Relaxed point defects in TaMo4ReS12 (P-6)

Each is one defect in a periodic cell, named by the atoms that it adds and removes. Nearby atoms may have rearranged, and its site needn't be the most stable one. Unless it was free, the lattice is the bulk crystal's, which may come from another functional.

One interstitial H atom (HMo12Re3S36Ta3, charge +1), loosely relaxed in r2SCAN+rVV10:
55
Lattice="8.267 4.773 0 0 9.546 0 0 0 12.4445" pbc="T T T"
S 2.727 1.593 1.443
S 5.482 6.366 1.54
S 8.236 11.135 1.547
S 5.491 3.191 1.55
S 2.728 4.786 1.553
S 8.226 4.767 1.551
S 2.727 7.94 1.551
S 8.224 7.959 1.555
S 5.494 9.535 1.556
H 2.722 1.584 2.791
S 1.825 3.144 4.672
S 4.629 4.789 4.654
S 1.808 6.388 4.658
S 7.318 6.39 4.657
S 4.581 7.916 4.667
S 1.873 9.564 4.66
S 7.384 9.562 4.655
S 4.563 11.16 4.662
S 7.335 12.69 4.667
Mo 5.501 3.181 6.221
Ta 2.759 4.771 6.223
Re 0.001 6.357 6.22
Re 5.512 6.356 6.219
Mo 2.746 7.951 6.221
Mo 8.253 7.952 6.221
Ta 5.513 9.537 6.223
Re 2.757 11.13 6.229
Ta 8.265 14.314 6.222
S 1.824 3.146 7.777
S 4.631 4.789 7.787
S 1.808 6.389 7.785
S 7.318 6.388 7.785
S 4.58 7.914 7.775
S 1.872 9.559 7.788
S 7.386 9.562 7.787
S 4.567 11.16 7.787
S 7.336 12.689 7.775
S 2.727 1.591 10.925
S 5.487 3.185 10.881
S 2.724 4.781 10.879
S 8.232 4.768 10.881
S 5.482 6.367 10.89
S 2.723 7.947 10.882
S 8.231 7.961 10.88
S 5.49 9.544 10.88
S 8.235 11.135 10.893
Mo 1.784 3.229 12.441
Mo 4.562 4.776 12.436
Mo 1.813 6.366 12.442
Mo 7.325 6.369 12.438
Mo 4.561 7.965 12.437
Mo 1.786 9.51 12.442
Mo 7.317 9.544 12.442
Mo 4.614 11.139 12.442
Mo 7.316 12.737 12.442

One interstitial H atom (HMo12Re3S36Ta3, charge -1), loosely relaxed in r2SCAN+rVV10:
55
Lattice="8.267 4.773 0 0 9.546 0 0 0 12.4445" pbc="T T T"
Mo 1.813 3.212 0.013
Mo 4.57 4.806 0.012
Mo 1.821 6.374 0.017
Mo 4.581 11.157 0.024
Mo 1.811 9.547 0.058
Mo 7.357 12.747 0.064
S 5.534 6.379 1.531
S 8.232 7.925 1.536
S 2.742 1.622 1.57
S 5.483 3.205 1.574
S 2.738 4.784 1.567
S 2.755 7.947 1.575
S 5.496 9.545 1.556
S 8.252 11.109 1.564
S 0.08 9.415 1.765
H 0.659 8.445 2.632
S 1.819 3.181 4.684
S 4.624 4.824 4.674
S 1.8 6.427 4.675
S 7.312 6.426 4.681
S 4.576 7.951 4.687
S 1.871 9.602 4.677
S 7.378 9.596 4.675
S 4.559 11.197 4.679
S 7.328 12.725 4.693
Re 2.754 1.628 6.246
Mo 5.492 3.216 6.247
Ta 2.75 4.806 6.241
Ta 8.264 4.804 6.242
Re 5.504 6.392 6.245
Mo 2.741 7.987 6.24
Mo 8.255 7.989 6.242
Ta 5.505 9.576 6.242
Re 8.265 11.167 6.242
S 1.823 3.183 7.8
S 4.62 4.823 7.809
S 1.804 6.425 7.807
S 7.315 6.424 7.807
S 4.575 7.953 7.797
S 1.87 9.599 7.807
S 7.379 9.597 7.808
S 4.56 11.194 7.811
S 7.331 12.726 7.797
S 2.736 1.604 10.929
S 5.502 3.202 10.927
S 2.737 4.788 10.901
S 8.258 4.767 10.927
S 5.46 6.386 10.87
S 2.718 7.979 10.915
S 8.266 7.993 10.867
S 5.48 9.573 10.898
S 8.245 11.168 10.916
Mo 7.31 6.405 12.346
Mo 4.571 7.97 12.436
Mo 7.329 9.553 12.44

One interstitial H atom (HMo12Re3S36Ta3, atomic moments summing to 0.8 μB), loosely relaxed in r2SCAN+rVV10:
55
Lattice="8.267 4.773 0 0 9.546 0 0 0 12.4445" pbc="T T T"
Mo 1.826 3.197 0.013
Mo 4.581 4.786 0.014
Mo 1.825 6.374 0.008
Mo 1.836 9.549 0.032
Mo 7.335 9.557 -0.001
Mo 4.581 11.149 0.017
Mo 7.341 12.729 0.034
S 5.507 6.375 1.543
S 8.245 7.95 1.541
S 2.746 1.609 1.567
S 5.489 3.191 1.569
S 2.741 4.782 1.563
S 2.76 7.948 1.562
S 5.501 9.546 1.556
S 8.254 11.118 1.556
S 0.051 9.457 1.678
H 0.553 8.607 2.655
S 1.82 3.178 4.69
S 4.623 4.821 4.679
S 1.803 6.423 4.682
S 7.316 6.42 4.683
S 4.577 7.949 4.692
S 1.875 9.597 4.689
S 7.38 9.594 4.68
S 4.56 11.195 4.684
S 7.325 12.719 4.703
Re 2.754 1.622 6.249
Mo 5.492 3.213 6.25
Ta 2.752 4.802 6.245
Ta 8.264 4.801 6.25
Re 5.508 6.389 6.245
Mo 2.743 7.984 6.247
Mo 8.253 7.985 6.246
Ta 5.508 9.574 6.246
Re 8.265 11.161 6.248
S 1.821 3.179 7.8
S 4.622 4.822 7.812
S 1.805 6.42 7.811
S 7.315 6.42 7.81
S 4.578 7.949 7.799
S 1.87 9.595 7.813
S 7.38 9.593 7.812
S 4.56 11.192 7.813
S 7.331 12.722 7.802
S 2.74 1.598 10.917
S 5.502 3.191 10.917
S 2.743 4.781 10.902
S 8.254 4.779 10.933
S 5.472 6.378 10.878
S 2.733 7.969 10.903
S 8.264 7.983 10.876
S 5.491 9.562 10.896
S 8.251 11.156 10.905
Mo 7.309 6.414 12.387
Mo 4.577 7.969 12.441
